Relaxed structures from a DFT study of Ti on Si's site at the Si core of the basal 30° Shockley partial in SiC (P63mc)

They can include metastable forms and reference structures, such as a clean host or a free molecule. Learned potentials proposed many of the starting structures, and made any amorphous part.

The defect in the dipole's cell (C448Si447Ti, charge +1, net moment 1 μB), relaxed in r2SCAN:
896
Lattice="19.1785 -20.1684 -0.681 18.2296 20.1684 0.7312 0 0 12.3107" pbc="T T T"
Si 11.867 0.265 0.048
Si 17.143 0.312 0.033
Si 20.804 -2.2 0.141
C 15.394 -0.33 0.089
C 17.27 -17.958 0.189
Si 20.836 -17.333 0.195
C 20.887 -15.442 0.249
C 20.893 -5.355 0.246
Si 19.1 -4.73 0.232
C 19.043 -2.834 0.163
C 24.441 -2.807 0.183
Si 15.488 -2.219 0.195
Si 26.231 -2.162 0.232
C 15.552 -15.435 0.282
Si 19.115 -14.809 0.259
C 19.14 -12.914 0.29
C 24.502 -12.927 0.316
Si 15.586 -12.287 0.323
Si 20.926 -12.291 0.292
C 15.592 -10.404 0.325
C 20.931 -10.399 0.304
Si 17.369 -9.772 0.302
Si 22.713 -9.766 0.327
C 17.361 -7.88 0.285
C 22.704 -7.864 0.322
Si 15.581 -7.261 0.299
Si 20.916 -7.247 0.287
C 15.561 -5.376 0.272
Si 13.78 -4.756 0.312
Si 24.475 -4.707 0.283
C 13.74 -2.863 0.277
Si 10.249 -2.318 0.338
C 13.805 -12.904 0.362
C 10.257 -10.392 0.426
C 26.288 -10.405 0.388
Si 12.037 -9.774 0.375
C 12.033 -7.893 0.356
Si 10.253 -7.285 0.417
Si 26.286 -7.224 0.404
C 10.249 -5.414 0.421
C 26.283 -5.316 0.378
Si 28.072 -9.774 0.456
C 28.07 -7.861 0.483
Si 8.479 -4.785 0.496
C 8.486 -2.907 0.536
C 31.684 -5.355 0.602
Si 29.91 -4.709 0.555
C 29.976 -2.808 0.631
Si 8.666 0.248 0.593
C 3.22 -2.845 0.666
Si 4.999 -2.221 0.651
Si 31.775 -2.196 0.702
C 5.073 -0.327 0.749
C 31.885 -0.298 0.835
Si 3.326 0.312 0.777
Si 35.424 0.321 0.834
Si 30.153 0.345 0.905
C 3.425 2.203 0.874
Si 7.05 2.787 0.939
C 8.847 2.115 0.99
C 30.204 2.242 1.02
Si 33.743 2.846 0.957
C 7.09 4.685 0.998
Si 5.304 5.337 0.965
Si 7.112 7.858 1.043
Si 28.484 2.973 1.137
Si 10.698 5.295 1.124
Si 32.02 5.377 1.066
C 10.69 7.211 1.127
C 28.49 4.825 1.159
Si 26.71 5.424 1.238
C 26.708 7.297 1.23
Si 12.473 7.85 1.209
Si 28.487 7.907 1.17
C 12.467 9.751 1.22
Si 24.926 10.401 1.227
C 24.929 12.28 1.223
C 25.001 2.247 1.312
C 12.497 4.683 1.26
C 23.183 4.752 1.321
Si 16.076 5.349 1.329
Si 21.402 5.374 1.343
C 16.053 7.245 1.285
C 21.384 7.264 1.31
Si 17.828 7.876 1.305
Si 23.153 7.899 1.284
C 17.819 9.765 1.294
C 23.15 9.776 1.266
Si 14.251 10.387 1.264
Si 19.597 10.399 1.293
C 14.258 12.288 1.285
C 19.605 12.292 1.3
Si 12.479 12.916 1.252
Si 17.83 12.914 1.31
Si 23.159 12.909 1.27
C 17.856 14.804 1.341
C 23.175 14.791 1.301
Si 16.086 15.436 1.341
Si 21.412 15.431 1.338
Si 25.073 0.347 1.435
C 14.34 2.189 1.423
C 19.705 2.216 1.429
Si 12.523 2.785 1.355
Si 17.915 2.838 1.428
Si 23.221 2.866 1.371
C 17.865 4.726 1.359
C 16.136 17.333 1.401
Si 17.927 17.963 1.417
C 23.346 -0.301 1.527
Si 19.803 0.322 1.538
C 18.003 19.859 1.493
C 18.058 -0.321 1.578
Si 14.45 0.298 1.601
C 19.931 -17.96 1.719
Si 18.169 -17.329 1.737
C 16.39 -2.847 1.734
C 21.729 -2.824 1.696
Si 18.144 -2.21 1.689
Si 23.5 -2.188 1.689
C 12.661 -0.352 1.695
C 18.215 -15.44 1.792
Si 16.448 -14.804 1.821
Si 21.793 -14.816 1.797
C 21.818 -12.917 1.829
Si 18.252 -12.29 1.834
C 18.259 -10.402 1.84
Si 20.038 -9.769 1.84
C 14.694 -7.881 1.847
C 20.029 -7.873 1.827
Si 18.246 -7.254 1.818
C 18.223 -5.366 1.782
C 23.581 -5.337 1.823
Si 16.438 -4.74 1.794
Si 21.779 -4.721 1.777
Si 12.826 -2.234 1.808
C 16.471 -12.913 1.853
Si 12.925 -12.274 1.912
Si 23.606 -12.296 1.852
C 12.927 -10.398 1.905
C 23.609 -10.398 1.872
Si 14.702 -9.771 1.866
Si 25.393 -9.765 1.919
C 25.387 -7.854 1.929
Si 12.912 -7.266 1.883
Si 23.596 -7.235 1.866
C 12.893 -5.38 1.867
Si 11.112 -4.758 1.944
Si 27.195 -4.665 1.919
C 27.213 -2.726 1.851
Si 9.364 -9.773 1.974
C 9.362 -7.899 1.962
Si 7.589 -7.275 2.022
Si 28.969 -7.231 2.039
C 7.598 -5.401 2.045
C 11.065 -2.832 1.951
C 28.98 -5.322 2.059
Si 5.839 -4.75 2.106
Si 7.665 -2.259 2.118
Si 32.59 -4.727 2.165
C 5.876 -2.856 2.164
C 32.646 -2.827 2.236
Si 2.35 -2.209 2.216
Si 29.061 -2.168 2.153
C 7.826 -0.367 2.196
Si 34.443 -2.203 2.27
C 2.42 -0.314 2.293
Si 0.668 0.319 2.315
Si 6.026 0.287 2.278
C 29.275 -0.294 2.446
C 34.526 -0.307 2.364
Si 32.773 0.33 2.397
Si 27.637 0.547 2.351
C 6.125 2.175 2.446
Si 4.344 2.819 2.43
C 32.848 2.219 2.492
C 4.394 4.713 2.488
Si 9.78 2.726 2.621
Si 31.101 2.865 2.558
C 9.791 4.645 2.627
C 31.126 4.75 2.611
Si 8.001 5.308 2.561
C 8.008 7.221 2.587
C 27.621 2.366 2.702
Si 29.373 5.421 2.689
C 29.376 7.295 2.701
Si 9.793 7.847 2.656
C 9.788 9.753 2.684
Si 11.571 10.388 2.749
Si 25.852 2.922 2.819
C 25.828 4.791 2.795
Si 13.394 5.328 2.801
Si 24.052 5.4 2.843
C 13.376 7.23 2.763
C 24.043 7.282 2.82
Si 15.154 7.865 2.813
Si 20.493 7.885 2.846
Si 25.817 7.906 2.775
C 15.145 9.758 2.809
C 20.486 9.77 2.83
C 25.815 9.777 2.758
Si 16.927 10.393 2.83
Si 22.262 10.404 2.809
C 11.572 12.298 2.776
C 16.935 12.29 2.844
C 22.269 12.291 2.811
Si 15.157 12.912 2.833
Si 20.497 12.915 2.84
C 11.606 2.135 2.897
C 22.358 2.229 2.93
C 15.191 4.713 2.869
C 20.528 4.736 2.894
Si 18.743 5.361 2.891
C 18.721 7.255 2.851
C 15.184 14.806 2.865
C 20.518 14.801 2.871
Si 18.752 15.435 2.889
C 18.797 17.33 2.946
C 26.059 -0.249 3.001
Si 22.449 0.336 3.048
C 17.036 2.206 2.976
Si 15.237 2.824 2.951
Si 20.573 2.849 2.953
C 15.402 -0.334 3.132
C 20.704 -0.311 3.097
Si 17.146 0.311 3.09
C 19.048 -2.834 3.24
Si 20.812 -2.201 3.214
C 17.271 -17.957 3.267
Si 20.838 -17.333 3.271
C 20.888 -15.443 3.326
Si 19.115 -14.809 3.336
C 15.561 -5.377 3.347
C 20.894 -5.354 3.323
Si 19.101 -4.73 3.309
C 13.74 -2.868 3.333
C 24.448 -2.789 3.263
Si 15.487 -2.223 3.259
Si 26.234 -2.125 3.297
Si 11.79 0.254 3.296
C 15.553 -15.434 3.36
C 13.806 -12.904 3.44
C 19.141 -12.914 3.368
C 24.5 -12.924 3.393
Si 15.586 -12.287 3.4
Si 20.926 -12.291 3.369
C 15.592 -10.404 3.399
C 20.931 -10.399 3.382
Si 17.369 -9.772 3.379
Si 22.713 -9.766 3.404
C 12.033 -7.893 3.433
C 17.36 -7.88 3.361
C 22.704 -7.864 3.399
Si 15.581 -7.261 3.376
Si 20.916 -7.246 3.364
C 26.283 -5.302 3.446
Si 13.781 -4.758 3.384
Si 24.478 -4.695 3.359
C 10.257 -10.39 3.504
C 26.288 -10.405 3.467
Si 12.037 -9.773 3.451
Si 28.072 -9.772 3.533
Si 10.252 -7.286 3.485
Si 26.285 -7.218 3.476
C 10.247 -5.416 3.492
C 28.068 -7.857 3.56
Si 8.476 -4.79 3.585
Si 29.899 -4.707 3.631
C 8.473 -2.917 3.647
Si 10.228 -2.316 3.598
C 31.676 -5.352 3.679
C 3.221 -2.844 3.738
C 29.942 -2.806 3.701
Si 5 -2.221 3.72
Si 31.759 -2.192 3.777
C 5.082 -0.327 3.792
Si 3.33 0.312 3.834
Si 8.593 0.262 3.842
C 31.868 -0.295 3.927
Si 35.427 0.321 3.915
C 3.428 2.202 3.948
Si 30.124 0.356 3.982
Si 7.036 2.802 4.024
Si 33.745 2.848 4.035
Si 5.3 5.342 4.044
C 8.812 2.138 4.087
C 30.211 2.24 4.104
C 7.082 4.695 4.077
Si 32.022 5.377 4.143
Si 7.112 7.858 4.121
C 10.217 -0.507 4.161
Si 28.489 2.936 4.214
C 28.486 4.802 4.242
Si 10.7 5.296 4.199
C 10.691 7.211 4.203
Si 28.487 7.909 4.248
C 12.503 4.688 4.331
Si 26.712 5.42 4.314
C 26.71 7.295 4.307
Si 12.473 7.85 4.286
C 12.466 9.752 4.297
C 23.15 9.777 4.343
Si 14.25 10.388 4.342
Si 24.926 10.402 4.304
C 24.93 12.282 4.3
Si 12.475 12.919 4.329
Si 23.159 12.91 4.345
C 25 2.268 4.388
Si 12.536 2.795 4.427
Si 23.218 2.872 4.445
C 17.863 4.725 4.437
C 23.182 4.756 4.398
Si 16.074 5.348 4.407
Si 21.401 5.376 4.419
C 16.052 7.245 4.363
C 21.384 7.266 4.387
Si 17.827 7.876 4.383
Si 23.153 7.899 4.361
C 17.819 9.765 4.371
Si 19.597 10.399 4.371
C 14.255 12.29 4.362
C 19.605 12.292 4.378
Si 17.83 12.914 4.388
C 17.856 14.804 4.419
C 23.175 14.792 4.374
Si 16.087 15.436 4.419
Si 21.412 15.431 4.413
Si 25.112 0.386 4.496
C 14.356 2.191 4.495
C 19.701 2.216 4.506
Si 17.911 2.836 4.505
C 16.139 17.332 4.48
Si 17.928 17.963 4.496
C 23.375 -0.288 4.599
Si 19.792 0.321 4.614
C 18.005 19.858 4.575
C 18.039 -0.32 4.655
Si 14.534 0.297 4.663
C 19.934 -17.96 4.797
Si 18.171 -17.329 4.815
C 16.378 -2.843 4.81
C 21.732 -2.819 4.77
Si 18.136 -2.209 4.763
Si 23.502 -2.179 4.761
C 12.846 -0.367 4.752
C 18.216 -15.44 4.87
Si 16.449 -14.804 4.9
Si 21.79 -14.812 4.876
C 16.47 -12.912 4.931
C 21.817 -12.914 4.907
Si 18.252 -12.29 4.912
Si 23.606 -12.296 4.931
C 18.258 -10.402 4.918
C 23.61 -10.398 4.95
Si 14.707 -9.777 4.944
Si 20.037 -9.769 4.917
C 14.704 -7.894 4.925
C 20.028 -7.873 4.904
Si 18.244 -7.254 4.895
Si 23.596 -7.233 4.941
C 12.927 -5.419 4.945
C 18.219 -5.365 4.858
C 23.581 -5.335 4.897
Si 16.433 -4.738 4.871
Si 21.78 -4.718 4.853
C 27.194 -2.728 4.908
Si 12.871 -2.261 4.882
Si 12.925 -12.273 4.989
C 12.928 -10.397 4.983
Si 25.393 -9.763 4.996
C 9.365 -7.891 5.04
C 25.387 -7.849 5.004
Si 12.929 -7.286 4.961
Si 11.153 -4.838 5.018
Si 27.187 -4.663 4.992
C 11.166 -3.009 5.021
Si 9.366 -9.769 5.052
Si 7.588 -7.277 5.101
Si 28.966 -7.229 5.117
C 7.59 -5.405 5.126
C 28.974 -5.32 5.136
Si 5.829 -4.756 5.184
Si 32.588 -4.727 5.24
C 5.843 -2.87 5.244
Si 7.602 -2.251 5.199
Si 29.025 -2.166 5.223
C 32.642 -2.829 5.306
Si 2.358 -2.209 5.294
Si 34.441 -2.203 5.344
C 7.614 -0.358 5.296
C 2.439 -0.313 5.37
C 34.528 -0.307 5.44
Si 0.678 0.318 5.393
Si 5.929 0.303 5.369
C 29.17 -0.267 5.491
Si 32.78 0.332 5.467
C 6.101 2.188 5.526
Si 4.334 2.831 5.51
C 32.851 2.22 5.57
Si 31.107 2.869 5.633
C 4.388 4.72 5.567
Si 8.003 5.309 5.638
Si 9.799 2.74 5.688
C 9.797 4.652 5.704
C 31.127 4.752 5.688
C 8.008 7.221 5.666
Si 9.794 7.847 5.733
C 27.594 2.364 5.778
Si 29.374 5.423 5.76
C 13.374 7.228 5.841
C 29.377 7.295 5.776
C 9.788 9.754 5.761
C 25.816 9.779 5.835
Si 11.571 10.39 5.826
C 10.243 -0.516 5.9
Si 25.827 2.942 5.898
C 15.189 4.712 5.949
C 25.824 4.802 5.873
Si 13.392 5.325 5.882
Si 24.047 5.406 5.921
C 18.721 7.256 5.928
C 24.042 7.286 5.898
Si 15.154 7.864 5.89
Si 20.492 7.887 5.924
Si 25.817 7.908 5.852
C 15.144 9.758 5.886
C 20.487 9.771 5.908
Si 16.926 10.393 5.908
Si 22.262 10.404 5.887
C 11.57 12.3 5.854
C 16.934 12.29 5.921
C 22.27 12.292 5.889
Si 15.156 12.913 5.91
Si 20.497 12.916 5.917
C 15.182 14.806 5.942
C 20.52 14.802 5.949
Si 27.613 0.554 5.991
C 11.637 2.154 5.957
C 22.355 2.234 6.004
Si 15.233 2.823 6.032
Si 20.571 2.85 6.028
C 20.526 4.738 5.97
Si 18.743 5.362 5.967
Si 18.754 15.436 5.967
C 18.801 17.331 6.025
C 25.985 -0.268 6.085
Si 22.446 0.342 6.115
C 17.034 2.206 6.058
C 15.393 -0.33 6.243
C 20.703 -0.31 6.165
Si 11.867 0.265 6.203
Si 17.142 0.312 6.187
C 17.271 -17.957 6.345
C 19.042 -2.834 6.311
C 24.429 -2.795 6.342
Si 15.488 -2.219 6.349
Si 20.802 -2.199 6.283
Si 20.837 -17.332 6.35
C 15.553 -15.435 6.438
C 20.887 -15.442 6.404
Si 19.115 -14.809 6.414
C 19.141 -12.914 6.446
Si 20.926 -12.29 6.447
C 17.361 -7.88 6.441
Si 20.916 -7.246 6.44
C 15.56 -5.376 6.427
C 20.893 -5.354 6.397
Si 19.1 -4.73 6.384
Si 24.469 -4.699 6.437
C 13.74 -2.863 6.431
Si 26.207 -2.145 6.368
C 13.805 -12.904 6.518
C 24.502 -12.927 6.471
Si 15.586 -12.287 6.479
C 15.592 -10.404 6.48
C 20.931 -10.399 6.459
C 26.288 -10.403 6.544
Si 12.037 -9.773 6.53
Si 17.369 -9.772 6.458
Si 22.713 -9.765 6.481
C 12.033 -7.893 6.511
C 22.704 -7.864 6.475
Si 15.581 -7.261 6.454
C 26.277 -5.302 6.522
Si 13.78 -4.756 6.467
Si 10.249 -2.318 6.493
C 10.257 -10.391 6.581
Si 28.071 -9.771 6.61
C 28.067 -7.855 6.638
Si 10.253 -7.285 6.572
Si 26.283 -7.217 6.554
C 10.249 -5.414 6.577
Si 8.479 -4.784 6.651
Si 29.898 -4.704 6.704
C 8.486 -2.907 6.691
Si 8.666 0.248 6.748
C 31.675 -5.35 6.756
C 3.221 -2.845 6.822
C 29.948 -2.799 6.762
Si 4.999 -2.221 6.806
Si 31.763 -2.196 6.846
C 5.074 -0.327 6.904
Si 3.326 0.312 6.933
C 31.872 -0.297 6.988
Si 35.425 0.321 6.992
C 3.425 2.202 7.029
Si 30.148 0.358 7.05
C 8.847 2.115 7.146
Si 7.05 2.787 7.094
Si 33.745 2.847 7.114
Si 5.304 5.337 7.121
C 30.207 2.245 7.174
C 7.09 4.685 7.153
Si 32.021 5.377 7.222
Si 7.112 7.859 7.199
Si 28.494 2.974 7.294
C 28.487 4.822 7.314
Si 10.698 5.296 7.279
C 10.69 7.211 7.282
Si 28.487 7.907 7.326
C 12.497 4.683 7.415
Si 26.707 5.426 7.394
C 16.053 7.246 7.44
C 26.708 7.298 7.386
Si 12.473 7.851 7.364
Si 23.152 7.9 7.439
C 12.465 9.753 7.374
C 17.819 9.765 7.449
C 23.15 9.777 7.421
Si 14.25 10.388 7.419
Si 19.597 10.4 7.448
Si 24.926 10.401 7.382
C 14.255 12.29 7.44
C 24.929 12.28 7.378
Si 12.475 12.92 7.407
Si 23.159 12.909 7.425
C 24.983 2.28 7.459
Si 12.523 2.785 7.511
Si 23.206 2.881 7.523
C 17.864 4.726 7.514
C 23.177 4.761 7.476
Si 16.075 5.35 7.484
Si 21.397 5.379 7.498
C 21.382 7.268 7.465
Si 17.827 7.877 7.461
C 19.605 12.293 7.455
Si 17.83 12.914 7.465
C 17.855 14.804 7.496
C 23.175 14.791 7.456
Si 16.085 15.436 7.496
Si 21.412 15.431 7.493
Si 25.049 0.398 7.585
C 14.34 2.189 7.579
C 19.704 2.217 7.583
Si 17.914 2.838 7.583
C 16.136 17.333 7.556
Si 17.927 17.963 7.573
C 18.056 -0.322 7.73
C 23.338 -0.29 7.678
Si 19.8 0.322 7.69
C 18.003 19.859 7.65
C 21.706 -2.82 7.838
Si 18.144 -2.21 7.841
Si 23.47 -2.181 7.833
Si 14.45 0.298 7.757
C 19.931 -17.959 7.875
Si 18.17 -17.328 7.893
C 18.216 -15.44 7.947
C 18.223 -5.365 7.936
Si 16.438 -4.74 7.948
Si 21.774 -4.717 7.929
C 16.39 -2.847 7.888
C 27.239 -2.746 7.922
C 12.662 -0.352 7.85
Si 16.449 -14.804 7.977
Si 21.793 -14.815 7.953
C 16.471 -12.913 8.009
C 21.819 -12.916 7.984
Si 18.253 -12.29 7.989
Si 23.607 -12.295 8.008
C 18.259 -10.402 7.995
C 23.61 -10.396 8.027
Si 14.702 -9.771 8.022
Si 20.038 -9.768 7.995
C 14.694 -7.881 8.002
C 20.029 -7.872 7.982
Si 12.913 -7.266 8.038
Si 18.246 -7.253 7.973
Si 23.594 -7.236 8.018
C 12.893 -5.38 8.023
C 23.575 -5.341 7.972
Si 12.826 -2.234 7.963
Si 12.925 -12.274 8.067
C 12.927 -10.399 8.061
Si 9.364 -9.773 8.129
Si 25.394 -9.761 8.074
C 9.362 -7.899 8.117
C 25.388 -7.845 8.084
Si 11.113 -4.758 8.099
Si 27.192 -4.668 8.064
C 11.066 -2.832 8.107
Si 7.589 -7.275 8.177
Si 28.967 -7.229 8.195
C 7.598 -5.401 8.201
C 28.977 -5.317 8.214
Si 5.839 -4.75 8.261
Si 32.587 -4.726 8.318
C 5.876 -2.856 8.319
Si 7.665 -2.259 8.273
Si 29.056 -2.175 8.303
C 32.637 -2.826 8.384
Si 2.35 -2.209 8.372
Si 34.438 -2.203 8.422
C 7.826 -0.367 8.351
C 2.42 -0.314 8.449
Si 6.026 0.287 8.433
C 34.519 -0.306 8.518
Si 0.669 0.319 8.471
C 29.224 -0.284 8.57
Si 32.765 0.331 8.552
Si 27.602 0.559 8.619
C 6.125 2.175 8.601
C 32.846 2.219 8.647
Si 4.345 2.82 8.586
C 4.394 4.713 8.644
Si 31.101 2.867 8.718
Si 8.001 5.308 8.716
C 8.008 7.222 8.743
C 27.61 2.368 8.848
Si 9.78 2.726 8.776
C 9.791 4.645 8.783
C 31.125 4.75 8.766
Si 29.372 5.42 8.846
Si 9.793 7.848 8.811
C 9.788 9.755 8.839
C 13.376 7.23 8.917
C 29.376 7.294 8.856
Si 25.816 7.907 8.932
C 25.815 9.778 8.913
Si 11.571 10.39 8.904
C 11.571 12.3 8.932
Si 25.832 2.928 8.979
C 15.191 4.713 9.024
C 20.525 4.738 9.049
C 25.824 4.794 8.952
Si 13.395 5.328 8.956
Si 18.742 5.362 9.046
Si 24.048 5.403 9
C 18.721 7.256 9.006
C 24.042 7.284 8.976
Si 15.154 7.865 8.968
Si 20.492 7.887 9.002
C 15.145 9.758 8.964
C 20.486 9.771 8.986
Si 16.927 10.394 8.985
Si 22.262 10.404 8.965
C 16.934 12.291 8.999
C 22.269 12.291 8.967
Si 15.156 12.913 8.988
Si 20.497 12.915 8.995
C 15.181 14.807 9.019
C 20.518 14.801 9.026
Si 18.752 15.435 9.044
C 26.007 -0.172 9.111
C 11.607 2.135 9.053
C 17.037 2.206 9.131
C 22.353 2.234 9.084
Si 15.237 2.824 9.106
Si 20.57 2.851 9.108
C 18.797 17.329 9.102
C 20.695 -0.311 9.248
Si 17.146 0.311 9.245
Si 22.435 0.34 9.201
C 15.402 -0.335 9.288
C 17.27 -17.957 9.422
Si 20.838 -17.333 9.426
C 19.043 -2.834 9.395
C 24.325 -2.82 9.398
Si 15.488 -2.223 9.414
Si 20.804 -2.2 9.368
C 15.553 -15.434 9.515
C 20.888 -15.442 9.482
Si 19.115 -14.809 9.491
C 19.141 -12.914 9.523
C 24.5 -12.924 9.549
Si 20.926 -12.29 9.525
C 20.931 -10.399 9.537
Si 17.369 -9.772 9.535
C 17.361 -7.88 9.517
Si 15.582 -7.261 9.532
Si 20.916 -7.245 9.519
C 15.561 -5.376 9.502
C 20.893 -5.352 9.478
Si 13.781 -4.758 9.54
Si 19.1 -4.729 9.465
Si 24.452 -4.701 9.513
C 13.741 -2.867 9.488
Ti 26.235 -2.164 9.529
Si 11.791 0.254 9.451
C 13.806 -12.904 9.595
Si 15.586 -12.287 9.555
C 15.592 -10.404 9.555
C 26.288 -10.404 9.622
Si 12.037 -9.774 9.606
Si 22.713 -9.766 9.559
C 12.033 -7.893 9.589
C 22.704 -7.864 9.554
Si 10.252 -7.286 9.641
Si 26.284 -7.21 9.635
C 10.247 -5.417 9.647
C 26.281 -5.277 9.61
C 10.256 -10.39 9.659
Si 28.071 -9.771 9.688
C 28.067 -7.854 9.716
Si 8.476 -4.79 9.74
C 31.678 -5.352 9.834
Si 29.901 -4.707 9.789
C 8.474 -2.917 9.802
Si 10.228 -2.316 9.754
C 3.221 -2.844 9.893
C 29.946 -2.8 9.855
Si 5 -2.221 9.875
Si 31.758 -2.193 9.93
C 5.083 -0.327 9.948
Si 3.33 0.312 9.99
Si 8.593 0.262 9.997
C 31.848 -0.294 10.075
Si 35.425 0.321 10.068
C 3.428 2.202 10.104
Si 30.1 0.361 10.159
C 8.812 2.138 10.242
Si 7.036 2.802 10.179
Si 33.744 2.848 10.191
C 7.082 4.695 10.232
Si 5.3 5.342 10.199
C 10.217 -0.507 10.316
C 30.201 2.242 10.257
Si 32.021 5.377 10.299
Si 7.112 7.859 10.276
Si 28.477 2.936 10.385
C 28.483 4.801 10.394
Si 10.7 5.296 10.354
C 10.691 7.211 10.358
Si 12.474 7.85 10.441
Si 28.486 7.909 10.404
C 24.991 2.265 10.548
C 12.503 4.688 10.487
Si 26.709 5.42 10.473
C 16.052 7.245 10.518
C 21.383 7.266 10.542
C 26.709 7.295 10.463
Si 17.827 7.876 10.539
Si 23.152 7.9 10.517
C 12.467 9.751 10.451
C 17.819 9.765 10.527
C 23.15 9.777 10.498
Si 14.251 10.387 10.497
Si 19.597 10.399 10.526
Si 24.926 10.402 10.46
C 14.256 12.29 10.517
C 19.605 12.292 10.534
C 24.93 12.282 10.455
Si 12.477 12.918 10.485
Si 17.83 12.914 10.543
Si 23.159 12.91 10.501
C 23.175 14.792 10.529
Si 12.536 2.795 10.582
Si 23.214 2.872 10.604
C 17.863 4.725 10.593
C 23.18 4.756 10.554
Si 16.074 5.348 10.562
Si 21.4 5.376 10.575
C 17.855 14.804 10.574
Si 16.086 15.436 10.573
Si 21.412 15.431 10.568
C 16.136 17.333 10.633
C 23.349 -0.29 10.746
Si 25.085 0.374 10.66
C 14.357 2.191 10.651
C 19.702 2.216 10.663
Si 17.912 2.836 10.662
Si 17.927 17.963 10.65
C 18.003 19.859 10.729
C 18.039 -0.32 10.812
Si 14.535 0.297 10.819
Si 19.792 0.321 10.771
C 21.712 -2.821 10.936
Si 18.137 -2.21 10.921
Si 23.477 -2.18 10.923
C 12.847 -0.367 10.907
C 19.934 -17.96 10.952
Si 18.17 -17.329 10.97
C 18.216 -15.44 11.025
Si 21.79 -14.812 11.031
C 18.22 -5.364 11.015
Si 16.433 -4.738 11.027
Si 21.776 -4.719 11.012
C 16.379 -2.843 10.967
Si 12.872 -2.261 11.037
Si 16.448 -14.804 11.055
C 16.47 -12.912 11.086
C 21.817 -12.914 11.062
Si 12.925 -12.273 11.144
Si 18.252 -12.29 11.067
Si 23.606 -12.295 11.086
C 12.928 -10.397 11.138
C 18.259 -10.402 11.073
C 23.61 -10.397 11.105
Si 14.707 -9.777 11.099
Si 20.038 -9.769 11.073
C 14.705 -7.894 11.08
C 20.028 -7.872 11.06
Si 12.93 -7.286 11.116
Si 18.244 -7.253 11.051
Si 23.594 -7.237 11.098
C 12.927 -5.419 11.1
C 23.577 -5.341 11.057
Si 9.365 -9.77 11.207
Si 25.394 -9.763 11.151
C 9.365 -7.891 11.195
C 25.388 -7.848 11.16
Si 11.153 -4.838 11.173
Si 27.22 -4.685 11.181
C 11.166 -3.009 11.176
C 27.312 -2.804 11.194
Si 7.588 -7.277 11.256
Si 28.976 -7.24 11.274
C 7.59 -5.405 11.281
C 28.996 -5.342 11.295
Si 5.829 -4.756 11.339
Si 32.59 -4.727 11.396
C 5.843 -2.87 11.399
Si 7.602 -2.251 11.355
Si 2.357 -2.209 11.449
Si 29.066 -2.172 11.42
C 32.643 -2.828 11.461
Si 34.44 -2.203 11.498
C 7.614 -0.358 11.452
C 2.438 -0.313 11.525
Si 0.677 0.318 11.548
Si 5.929 0.303 11.524
C 34.524 -0.307 11.591
Si 32.774 0.332 11.622
C 29.168 -0.269 11.665
C 6.101 2.188 11.681
C 32.847 2.22 11.723
Si 4.334 2.832 11.666
C 4.388 4.721 11.722
Si 9.799 2.74 11.844
Si 31.1 2.867 11.792
C 31.126 4.751 11.842
Si 8.003 5.309 11.793
C 8.008 7.221 11.82
C 27.591 2.366 11.927
C 9.797 4.652 11.859
Si 29.373 5.423 11.916
C 29.376 7.295 11.93
Si 9.794 7.846 11.888
C 9.789 9.754 11.916
C 25.822 4.797 12.031
Si 13.392 5.325 12.037
C 13.374 7.228 11.996
Si 15.154 7.864 12.046
Si 25.816 7.907 12.008
C 15.145 9.757 12.042
C 25.816 9.779 11.99
Si 11.574 10.386 11.982
Si 22.262 10.404 12.043
C 11.577 12.292 12.009
C 22.27 12.292 12.044
C 10.243 -0.516 12.055
C 11.637 2.154 12.112
Si 25.835 2.931 12.055
C 15.189 4.712 12.105
C 20.527 4.736 12.126
Si 18.744 5.361 12.123
Si 24.049 5.403 12.077
C 18.721 7.255 12.084
C 24.042 7.284 12.053
Si 20.493 7.886 12.08
C 20.487 9.771 12.063
Si 16.927 10.393 12.063
C 16.934 12.29 12.077
Si 15.157 12.912 12.066
Si 20.497 12.916 12.073
C 15.183 14.805 12.097
C 20.52 14.802 12.104
Si 18.753 15.436 12.122
C 25.959 -0.303 12.191
C 17.034 2.206 12.214
C 22.357 2.23 12.164
Si 15.233 2.823 12.187
Si 20.573 2.849 12.186
C 18.8 17.331 12.179
C 20.702 -0.311 12.325
Si 22.447 0.337 12.274
Si 27.594 0.547 12.285
